Relaxed structures: P4/mmm Ba2Nb5O9(001) on I4/m Ti4O5(001)

5 cells of Ba2Nb5O9(001) on 2 of Ti4O5(001), with [2-10] along [110]; the film is strained by +0.0% and +0.0% in the plane and +0.1% along its normal. The learned potential PET-MAD placed the film on the substrate, for up to three pairs of terminations. DFT then relaxed up to 6 Å on each side of the interface, with the rest of the substrate held and the rest of the film rigid, and the same atoms of each slab alone.

The interface (10 Ba, 25 Nb, 105 O and 48 Ti atoms), relaxed in r2SCAN+rVV10:
188
Lattice="6.5905 6.5905 0 -6.5905 6.5905 0 0 0 35.84" pbc="T T F"
O -0.625 2.101 6.584
O 3.282 3.294 6.574
O 0.589 4.484 6.574
O -2.086 5.875 6.578
O 4.505 5.875 6.578
O -4.528 7.3 6.575
O 2.063 7.3 6.575
O -0.624 8.691 6.584
O 3.282 9.884 6.574
O 0.589 11.074 6.574
Ti 1.371 2.575 6.818
Ti -1.396 4.013 6.819
Ti -4.127 5.297 6.845
Ti 2.463 5.297 6.845
Ti -2.495 7.865 6.841
Ti 4.095 7.865 6.841
Ti 1.371 9.165 6.818
Ti -1.396 10.604 6.819
Ti -0.79 1.863 8.669
O 1.233 2.61 8.749
O -1.255 3.976 8.748
Ti 0.771 4.711 8.658
Ti -1.912 6.03 8.659
Ti 4.679 6.03 8.659
O -0.007 6.585 8.745
O 6.583 6.585 8.745
Ti -4.697 7.155 8.659
Ti 1.893 7.155 8.659
Ti -0.79 8.453 8.669
O 1.233 9.201 8.749
O -1.255 10.566 8.748
Ti 0.771 11.301 8.658
O -3.829 5.234 8.832
O 2.761 5.234 8.832
O -2.786 7.953 8.825
O 3.804 7.953 8.825
O -0.589 2.01 10.786
Ti 1.41 2.635 10.838
Ti -1.42 3.954 10.84
O 0.578 4.576 10.785
Ti -4.037 5.154 10.84
Ti 2.553 5.154 10.84
O -2.061 5.95 10.8
O 4.529 5.95 10.8
O -4.538 7.228 10.799
O 2.053 7.228 10.799
Ti -2.561 8.016 10.83
Ti 4.03 8.016 10.83
O -0.589 8.6 10.786
Ti 1.41 9.225 10.838
Ti -1.42 10.544 10.84
O 0.578 11.166 10.785
O 3.292 3.291 10.857
O 3.292 9.881 10.857
O 2.776 5.207 12.828
O -2.772 7.967 12.807
Ti -0.753 1.909 12.906
O 1.227 2.679 12.86
O -1.234 4 12.852
Ti 0.771 4.739 12.877
O -3.87 5.336 12.879
Ti 4.742 5.883 12.9
Ti -1.899 6.035 12.899
O 0 6.582 12.891
Ti 1.892 7.145 12.882
Ti -4.742 7.269 12.897
O 3.878 7.826 12.861
Ti -0.763 8.427 12.898
O 1.234 9.175 12.861
O -1.223 10.481 12.864
Ti 0.755 11.269 12.877
O -0.002 13.176 12.854
Ti 2.595 5.195 14.843
Ti -2.542 7.92 14.818
Ti 1.463 2.569 14.889
Ti -1.381 3.869 14.894
Ti -4.054 5.122 14.929
Ti 4.069 8.029 14.901
Ti 1.406 9.271 14.909
O -3.283 9.855 14.918
O 3.305 9.872 14.929
Ti -1.454 10.594 14.898
O 0.541 11.207 14.933
O -0.526 1.934 14.962
O 0.643 4.504 14.953
O -2.07 5.862 14.968
O 4.56 5.992 14.954
O -4.527 7.171 14.955
O 2.097 7.274 14.957
O -0.623 8.649 14.964
O 0.015 6.575 16.688
O 1.289 2.678 16.941
O -1.156 3.928 16.926
O 2.653 5.403 16.897
O -2.622 7.738 16.888
O 1.183 9.22 16.941
O -1.257 10.477 16.947
Ti -0.684 1.918 17.003
O -3.876 5.301 16.978
Ti 4.684 5.886 17.028
Ti -4.672 7.261 17.034
O 3.911 7.85 16.963
Ti 0.731 11.22 16.98
O 0.012 13.156 17.027
Ti 0.746 4.732 17.069
Ti -1.829 5.847 17.065
Ti 1.857 7.308 17.054
Ti -0.722 8.415 17.079
Nb 0.014 6.573 18.962
O -0.617 1.97 19.057
O 0.711 4.596 19.075
O -1.963 5.877 19.076
O 4.61 5.945 19.059
O -4.578 7.201 19.06
O 1.99 7.269 19.073
O -0.685 8.549 19.079
O -3.28 9.868 19.119
O 3.31 9.868 19.13
O 0.646 11.173 19.052
Nb 1.418 2.615 19.155
Nb -3.943 5.165 19.18
Nb 3.967 7.98 19.174
Nb -1.386 10.532 19.162
O 0.014 13.163 21.145
Nb -0.629 1.965 21.161
O -1.293 3.938 21.161
Nb 0.686 4.58 21.203
O 2.648 5.264 21.158
Nb -1.972 5.902 21.205
Nb 4.62 5.928 21.162
Nb -4.591 7.216 21.165
Nb 2.001 7.242 21.202
O -2.62 7.881 21.16
Nb -0.658 8.565 21.207
O 1.321 9.206 21.162
Nb -3.28 9.869 21.195
Nb 3.309 9.868 21.204
Nb 0.66 11.18 21.159
Nb 1.33 2.617 23.163
Nb -3.942 5.257 23.163
Nb 0.015 6.572 23.169
Nb 3.97 7.887 23.163
Nb -1.302 10.528 23.163
O -0.64 1.955 23.28
O 0.671 4.596 23.309
O -1.961 5.916 23.31
O 4.63 5.917 23.28
O -4.601 7.228 23.282
O 1.989 7.228 23.308
O -0.641 8.549 23.311
O -3.281 9.868 23.31
O 3.31 9.867 23.316
O 0.668 11.19 23.28
Ba -1.302 3.937 25.172
Ba 2.652 5.255 25.172
Ba -2.62 7.891 25.172
Ba 1.334 9.21 25.172
Ba 0.016 13.164 25.172
O 1.33 2.617 25.321
O -3.942 5.253 25.321
O 0.012 6.571 25.321
O 3.966 7.889 25.321
O -1.306 10.525 25.321
O -0.647 1.958 27.312
Nb 1.332 2.618 27.295
O 0.674 4.596 27.312
Nb -3.94 5.254 27.295
O -1.965 5.913 27.312
O 4.628 5.914 27.312
Nb 0.014 6.572 27.295
O -4.598 7.232 27.312
O 1.989 7.231 27.312
Nb 3.968 7.89 27.295
O -0.644 8.55 27.312
O -3.284 9.867 27.312
O 3.31 9.868 27.312
Nb -1.304 10.526 27.295
O 0.671 11.185 27.312
Ba -1.3 3.94 29.141
Ba 2.654 5.258 29.141
Ba -6.572 6.576 29.141
Ba -2.618 7.894 29.141
Ba 1.336 9.213 29.141
O 1.325 2.614 29.273
O -3.947 5.25 29.273
O 0.007 6.568 29.273
O 3.961 7.886 29.273
O -1.311 10.523 29.273

The strained slab of P4/mmm Ba2Nb5O9(001) alone (10 Ba, 25 Nb and 45 O atoms), relaxed in r2SCAN+rVV10:
80
Lattice="6.5905 6.5905 0 -6.5905 6.5905 0 0 0 24" pbc="T T F"
O -0.633 1.978 6.934
O -3.269 3.296 6.934
O 0.685 4.614 6.934
O -1.951 5.932 6.934
O 4.64 5.932 6.934
O -4.587 7.25 6.934
O 2.004 7.251 6.934
O -0.632 8.568 6.934
O -3.269 9.887 6.934
O 0.686 11.205 6.934
Nb 1.345 2.636 7.031
Nb -3.927 5.273 7.032
Nb 0.027 6.591 7.031
Nb 3.981 7.909 7.031
Nb -1.291 10.545 7.031
Nb -0.632 1.978 8.98
Nb -3.269 3.296 8.98
Nb 0.685 4.615 8.98
Nb -1.95 5.932 8.98
Nb 4.64 5.932 8.98
Nb 2.004 7.25 8.98
Nb -4.587 7.251 8.98
Nb -0.633 8.569 8.98
Nb -3.268 9.886 8.98
Nb 0.685 11.204 8.98
O -1.291 3.955 9.064
O 2.663 5.273 9.065
O -6.564 6.591 9.064
O -2.61 7.909 9.065
O 1.345 9.227 9.064
Nb 1.345 2.636 11.018
Nb -3.928 5.273 11.018
Nb 0.026 6.59 11.018
Nb 3.981 7.909 11.018
Nb -1.292 10.545 11.018
O -0.633 1.978 11.128
O -3.268 3.296 11.128
O 0.686 4.614 11.128
O -1.951 5.932 11.128
O 4.64 5.932 11.128
O -4.586 7.25 11.128
O 2.003 7.25 11.128
O -0.632 8.568 11.128
O -3.269 9.886 11.128
O 0.685 11.204 11.128
Ba -1.29 3.955 13.002
Ba 2.664 5.273 13.002
Ba -6.563 6.591 13.002
Ba -2.608 7.909 13.002
Ba 1.346 9.227 13.002
O 1.342 2.635 13.151
O -3.93 5.271 13.151
O 0.024 6.589 13.151
O 3.979 7.907 13.151
O -1.294 10.543 13.151
O -0.635 1.976 15.142
Nb 1.344 2.635 15.125
O -3.268 3.296 15.142
O 0.686 4.614 15.142
Nb -3.928 5.272 15.125
O -1.953 5.931 15.142
O 4.641 5.932 15.142
Nb 0.026 6.59 15.125
O -4.586 7.25 15.142
O 2.001 7.249 15.142
Nb 3.98 7.908 15.125
O -0.632 8.568 15.142
O -3.271 9.885 15.142
Nb -1.292 10.544 15.125
O 0.683 11.203 15.142
Ba -1.288 3.958 16.971
Ba 2.666 5.276 16.971
Ba -6.56 6.594 16.971
Ba -2.606 7.912 16.971
Ba 1.348 9.23 16.971
O 1.337 2.632 17.103
O -3.935 5.268 17.103
O 0.019 6.586 17.103
O 3.973 7.904 17.103
O -1.299 10.54 17.103

The interface (10 Ba, 25 Nb, 105 O and 48 Ti atoms), relaxed in r2SCAN+rVV10:
188
Lattice="6.5905 6.5905 0 -6.5905 6.5905 0 0 0 36" pbc="T T F"
O -0.625 2.101 6.531
O 3.282 3.294 6.52
O 0.589 4.484 6.521
O -2.086 5.875 6.524
O 4.505 5.875 6.524
O -4.528 7.3 6.522
O 2.063 7.3 6.522
O -0.624 8.691 6.531
O 3.282 9.884 6.52
O 0.589 11.074 6.521
Ti 1.371 2.575 6.765
Ti -1.396 4.013 6.766
Ti -4.127 5.297 6.791
Ti 2.463 5.297 6.791
Ti -2.495 7.865 6.787
Ti 4.095 7.865 6.787
Ti 1.371 9.165 6.765
Ti -1.396 10.604 6.766
Ti -0.79 1.863 8.616
Ti 0.771 4.711 8.605
Ti -1.912 6.03 8.606
Ti 4.679 6.03 8.606
Ti -4.697 7.155 8.606
Ti 1.893 7.155 8.606
Ti -0.79 8.453 8.616
Ti 0.771 11.301 8.605
O 1.233 2.61 8.696
O -1.255 3.976 8.695
O -0.007 6.585 8.692
O 6.583 6.585 8.692
O 1.233 9.201 8.696
O -1.255 10.566 8.695
O -3.829 5.234 8.778
O 2.761 5.234 8.778
O -2.786 7.953 8.771
O 3.804 7.953 8.771
O -0.589 2.01 10.733
O 0.578 4.576 10.732
O -2.061 5.95 10.746
O 4.529 5.95 10.746
O -4.538 7.228 10.746
O 2.053 7.228 10.746
O -0.589 8.6 10.733
O 0.578 11.166 10.732
Ti 1.41 2.635 10.785
O 3.292 3.291 10.804
Ti -1.42 3.954 10.786
Ti -4.037 5.154 10.787
Ti 2.553 5.154 10.787
Ti -2.561 8.016 10.776
Ti 4.03 8.016 10.776
Ti 1.41 9.225 10.785
O 3.292 9.881 10.804
Ti -1.42 10.544 10.786
Ti 0.741 4.696 12.728
Ti 4.74 5.937 12.745
Ti -0.734 1.885 12.802
O 2.703 5.353 12.838
Ti -1.868 5.87 12.825
O -6.575 6.595 12.808
O -0.002 6.575 12.795
Ti -4.726 7.307 12.759
Ti 1.86 7.288 12.836
O -2.684 7.826 12.829
Ti -0.709 8.482 12.756
O -1.227 10.529 12.849
Ti 0.741 11.296 12.8
O 1.239 2.675 12.858
O -1.245 3.905 12.886
O -3.885 5.343 12.873
O 3.879 7.852 12.853
O 1.274 9.28 12.855
O 3.254 3.332 14.85
O 0.591 4.561 14.793
O 4.586 5.865 14.764
O -4.562 7.177 14.796
O -0.558 8.512 14.769
O -0.614 2.07 14.939
O -2.042 6.011 14.916
Ti -2.615 8.029 14.932
Ti 1.45 9.234 14.934
Ti -1.41 10.42 14.94
O 0.596 11.135 14.943
Ti 1.393 2.583 14.979
Ti -1.453 4.041 15.028
Ti -3.968 5.12 15
Ti 2.565 5.231 14.959
O 2.078 7.247 14.954
Ti 4.076 7.907 14.994
O 3.333 9.837 14.958
Ti 0.807 4.797 16.714
Ti 4.749 6.068 16.674
Ti -4.636 7.505 16.738
Ti -0.852 8.671 16.697
O 1.237 2.769 17.031
O 2.799 5.383 17
Ti -1.942 5.809 17.043
O -2.657 7.858 17.011
O 1.167 9.21 17.019
O -1.262 10.628 16.987
Ti -0.699 1.867 17.116
O -1.19 3.916 17.075
O -3.942 5.383 17.071
O -6.484 6.589 17.091
O -0.084 6.628 17.094
O 3.884 7.904 17.095
Ti 0.717 11.234 17.089
Ti 1.871 7.188 17.152
Ba 3.26 9.746 19.037
O -0.684 1.826 19.188
O -2.004 5.78 19.207
O 1.894 7.093 19.158
O 0.63 11.095 19.166
O -3.354 9.671 19.447
Ba 0.626 4.311 19.518
Ba 4.468 5.57 19.48
Ba -4.664 7.032 19.531
Ba -0.771 8.323 19.511
Nb -0.767 1.751 21.245
O -1.395 3.739 21.22
O -4.003 5.061 21.225
O -0.054 6.389 21.246
Nb 1.922 7.085 21.248
O 3.879 7.707 21.194
O 1.267 9.036 21.206
Nb 0.624 10.991 21.242
O -0.081 12.973 21.237
O 1.24 2.419 21.323
O 2.572 5.083 21.296
Nb -2.034 5.691 21.255
O -2.698 7.68 21.326
Nb -3.365 9.655 21.326
O -1.355 10.326 21.293
O -0.759 1.763 23.218
O -2.027 5.697 23.224
O 1.918 7.076 23.217
O 0.622 11.004 23.216
O -3.35 9.686 23.299
Ba 0.593 4.413 23.401
Ba 4.554 5.728 23.397
Ba -4.685 7.035 23.408
Ba -0.712 8.359 23.405
Ba 3.233 9.682 23.359
O 1.256 2.432 25.258
O -1.38 3.748 25.257
O -4.016 5.068 25.258
O 2.574 5.067 25.257
O -0.062 6.386 25.258
O -2.698 7.703 25.257
O 3.892 7.704 25.258
O 1.256 9.021 25.257
O -1.38 10.34 25.258
O -0.062 12.975 25.257
Nb -0.72 1.774 25.367
Nb -2.038 5.728 25.367
Nb 1.916 7.046 25.367
Nb -3.357 9.683 25.367
Nb 0.598 11.001 25.367
O 0.595 4.41 27.32
O 4.549 5.728 27.32
O -4.677 7.046 27.32
O -0.723 8.365 27.32
O 3.231 9.683 27.32
Nb 1.25 2.431 27.429
Nb -1.381 3.751 27.428
Nb -4.022 5.068 27.429
Nb 2.573 5.069 27.428
Nb -0.068 6.386 27.429
Nb -2.699 7.706 27.428
Nb 3.886 7.704 27.429
Nb 1.255 9.024 27.428
Nb -1.386 10.34 27.429
Nb -0.063 12.978 27.428
Nb -0.715 1.778 29.365
Nb -2.033 5.733 29.365
Nb 1.921 7.051 29.365
Nb -3.351 9.687 29.365
Nb 0.603 11.005 29.365
O 1.257 2.431 29.483
O -1.38 3.75 29.482
O -4.015 5.067 29.483
O 2.575 5.068 29.482
O -0.061 6.385 29.483
O -2.698 7.705 29.482
O 3.893 7.704 29.483
O 1.257 9.023 29.482
O -1.379 10.34 29.483
O -0.062 12.977 29.482

The strained slab of P4/mmm Ba2Nb5O9(001) alone (10 Ba, 25 Nb and 45 O atoms), relaxed in r2SCAN+rVV10:
80
Lattice="6.5905 6.5905 0 -6.5905 6.5905 0 0 0 24" pbc="T T F"
O -0.63 1.868 6.926
O -1.95 5.822 6.926
O 2.006 7.14 6.926
O -3.267 9.778 6.926
O 0.688 11.095 6.926
Ba 0.692 4.51 6.988
Ba 4.644 5.829 6.988
Ba -4.582 7.146 6.988
Ba -0.627 8.465 6.988
Ba 3.327 9.784 6.988
Nb -0.629 1.872 8.878
O 1.347 2.531 8.862
O -1.287 3.848 8.862
O -3.925 5.167 8.862
O 2.667 5.166 8.862
Nb -1.947 5.827 8.878
O 0.029 6.485 8.861
Nb 2.007 7.145 8.878
O -2.606 7.803 8.861
O 3.984 7.803 8.862
O 1.349 9.12 8.861
Nb -3.265 9.781 8.878
O -1.289 10.439 8.861
Nb 0.689 11.099 8.878
O 0.031 13.075 8.861
O -0.629 1.871 10.856
O -1.947 5.825 10.856
O 2.007 7.143 10.856
O -3.265 9.779 10.856
O 0.689 11.097 10.856
Ba 0.688 4.507 11.023
Ba 4.643 5.825 11.023
Ba -4.584 7.143 11.023
Ba -0.63 8.461 11.023
Ba 3.325 9.78 11.023
O 1.347 2.529 12.883
O -1.289 3.846 12.881
O -3.926 5.165 12.883
O 2.665 5.164 12.881
O 0.028 6.483 12.883
O -2.607 7.8 12.881
O 3.983 7.801 12.883
O 1.347 9.118 12.881
O -1.29 10.438 12.883
O 0.029 13.073 12.881
Nb -0.63 1.871 12.991
Nb -1.948 5.826 12.991
Nb 2.006 7.144 12.991
Nb -3.266 9.78 12.991
Nb 0.688 11.098 12.991
O 0.686 4.508 14.945
O 4.64 5.826 14.945
O -4.587 7.144 14.945
O -0.632 8.462 14.945
O 3.322 9.78 14.945
Nb 1.341 2.529 15.053
Nb -1.291 3.849 15.052
Nb -3.932 5.165 15.053
Nb 2.663 5.167 15.052
Nb 0.023 6.483 15.053
Nb -2.609 7.803 15.052
Nb 3.977 7.801 15.053
Nb 1.345 9.121 15.052
Nb -1.295 10.437 15.053
Nb 0.027 13.075 15.052
Nb -0.625 1.876 16.99
Nb -1.943 5.83 16.99
Nb 2.012 7.148 16.99
Nb -3.261 9.784 16.99
Nb 0.693 11.102 16.99
O 1.348 2.529 17.107
O -1.289 3.848 17.107
O -3.925 5.165 17.107
O 2.665 5.166 17.107
O 0.03 6.483 17.107
O -2.607 7.802 17.107
O 3.984 7.801 17.107
O 1.347 9.12 17.107
O -1.288 10.437 17.107
O 0.029 13.074 17.107
